Relaxed structures: Al4Se3STe2

Superlattices of Al4Se3STe2 and Ga4Se3STe2 were built with (100) interfaces. Each has n planes of Al and then n of Ga, and n was varied. Indices refer to the conventional cell of the ordered crystal (Cm). On the tetragonal axes of the simpler crystal in which S and Se aren't told apart, (100) is of the type {001}. Each stands free: its atoms and lattice relaxed, so the two kinds of layer share one in-plane lattice. The two pure crystals are given unstrained, in the same structure.

Al4Se3STe2 (Cm), relaxed in HSE06 (VASP):
{"group": "Cm", "cell": {"a": 12.734, "b": 7.258, "c": 7.268, "beta": 123.21}, "sites": [["Al", "2a", 0.0011, 0, 0.2245], ["Al", "2a", 0.0019, 0, 0.7809], ["Al", "4b", 0.2492, 0.2184, 0.7499], ["S", "2a", 0.2143, 0, 0.9434], ["Se", "2a", 0.2266, 0, 0.4744], ["Se", "4b", 0.4746, 0.2507, 0.9768], ["Te", "2a", 0.1036, 0.5, 0.6109], ["Te", "2a", 0.3536, 0.5, 0.361]]}

Al2Ga2Se3STe2 (Cm), 1 + 1 superlattice, relaxed in PBEsol (VASP):
{"group": "Cm", "cell": {"a": 12.572, "b": 7.192, "c": 7.213, "beta": 123.28}, "sites": [["Al", "4b", 0.2491, 0.2826, 0.2486], ["Ga", "2a", 0.0004, 0, 0.7714], ["Ga", "2a", 0.0016, 0, 0.2266], ["S", "2a", 0.2829, 0.5, 0.0497], ["Se", "2a", 0.2693, 0.5, 0.5272], ["Se", "4b", 0.021, 0.2549, 0.0185], ["Te", "2a", 0.1569, 0, 0.6489], ["Te", "2a", 0.4002, 0, 0.3936]]}

Al2Ga2Se3STe2 (Cm), 1 + 1 superlattice, relaxed in r2SCAN (VASP):
{"group": "Cm", "cell": {"a": 12.748, "b": 7.261, "c": 7.297, "beta": 123.41}, "sites": [["Al", "4b", 0.2491, 0.2835, 0.2473], ["Ga", "2a", 0.0002, 0, 0.7726], ["Ga", "2a", 0.0013, 0, 0.2268], ["S", "2a", 0.2848, 0.5, 0.0549], ["Se", "2a", 0.2723, 0.5, 0.5241], ["Se", "4b", 0.0241, 0.2507, 0.0223], ["Te", "2a", 0.1519, 0, 0.646], ["Te", "2a", 0.3946, 0, 0.3878]]}

Al2Ga2Se3STe2 (Pm), 2 + 2 superlattice, relaxed in PBEsol (VASP):
{"group": "Pm", "cell": {"a": 7.205, "b": 7.207, "c": 10.516, "beta": 91.7}, "sites": [["Al", "1a", 0.2237, 0, 0.9979], ["Al", "1a", 0.7796, 0, 0.997], ["Al", "2c", 0.0003, 0.2816, 0.2497], ["Ga", "1b", 0.2755, 0.5, 0.5007], ["Ga", "1b", 0.7287, 0.5, 0.5004], ["Ga", "2c", 0.4995, 0.2232, 0.7517], ["S", "1a", 0.7344, 0, 0.7827], ["S", "1b", 0.2326, 0.5, 0.2823], ["Se", "1a", 0.2417, 0, 0.7695], ["Se", "1b", 0.7424, 0.5, 0.2694], ["Se", "2c", 0.0026, 0.2544, 0.0209], ["Se", "2c", 0.5027, 0.2459, 0.522], ["Te", "1a", 0.0081, 0, 0.401], ["Te", "1a", 0.5086, 0, 0.1513], ["Te", "1b", 0.0086, 0.5, 0.6564], ["Te", "1b", 0.5062, 0.5, 0.9054]]}

Al2Ga2Se3STe2 (Pm), 2 + 2 superlattice, relaxed in r2SCAN (VASP):
{"group": "Pm", "cell": {"a": 7.284, "b": 7.276, "c": 10.643, "beta": 91.5}, "sites": [["Al", "1a", 0.2205, 0, 0.0037], ["Al", "1a", 0.778, 0, 0.0026], ["Al", "2c", 0.9984, 0.2825, 0.75], ["Ga", "1b", 0.2726, 0.5, 0.4995], ["Ga", "1b", 0.7246, 0.5, 0.4992], ["Ga", "2c", 0.4995, 0.2227, 0.2485], ["S", "1a", 0.2681, 0, 0.2152], ["S", "1b", 0.7706, 0.5, 0.7156], ["Se", "1a", 0.7534, 0, 0.2276], ["Se", "1b", 0.2518, 0.5, 0.7276], ["Se", "2c", 0.4978, 0.2496, 0.4756], ["Se", "2c", 0.9981, 0.2495, 0.9757], ["Te", "1a", 0.4935, 0, 0.8551], ["Te", "1a", 0.9923, 0, 0.6041], ["Te", "1b", 0.4939, 0.5, 0.0992], ["Te", "1b", 0.9932, 0.5, 0.348]]}

Ga4Se3STe2 (Cm), relaxed in HSE06 (VASP):
{"group": "Cm", "cell": {"a": 12.789, "b": 7.285, "c": 7.3, "beta": 123.15}, "sites": [["Ga", "2a", 0.0012, 0, 0.2286], ["Ga", "2a", 0.0019, 0, 0.7771], ["Ga", "4b", 0.2496, 0.2226, 0.75], ["S", "2a", 0.2152, 0, 0.9453], ["Se", "2a", 0.227, 0, 0.4749], ["Se", "4b", 0.4752, 0.2507, 0.9774], ["Te", "2a", 0.1018, 0.5, 0.6082], ["Te", "2a", 0.3519, 0.5, 0.3597]]}
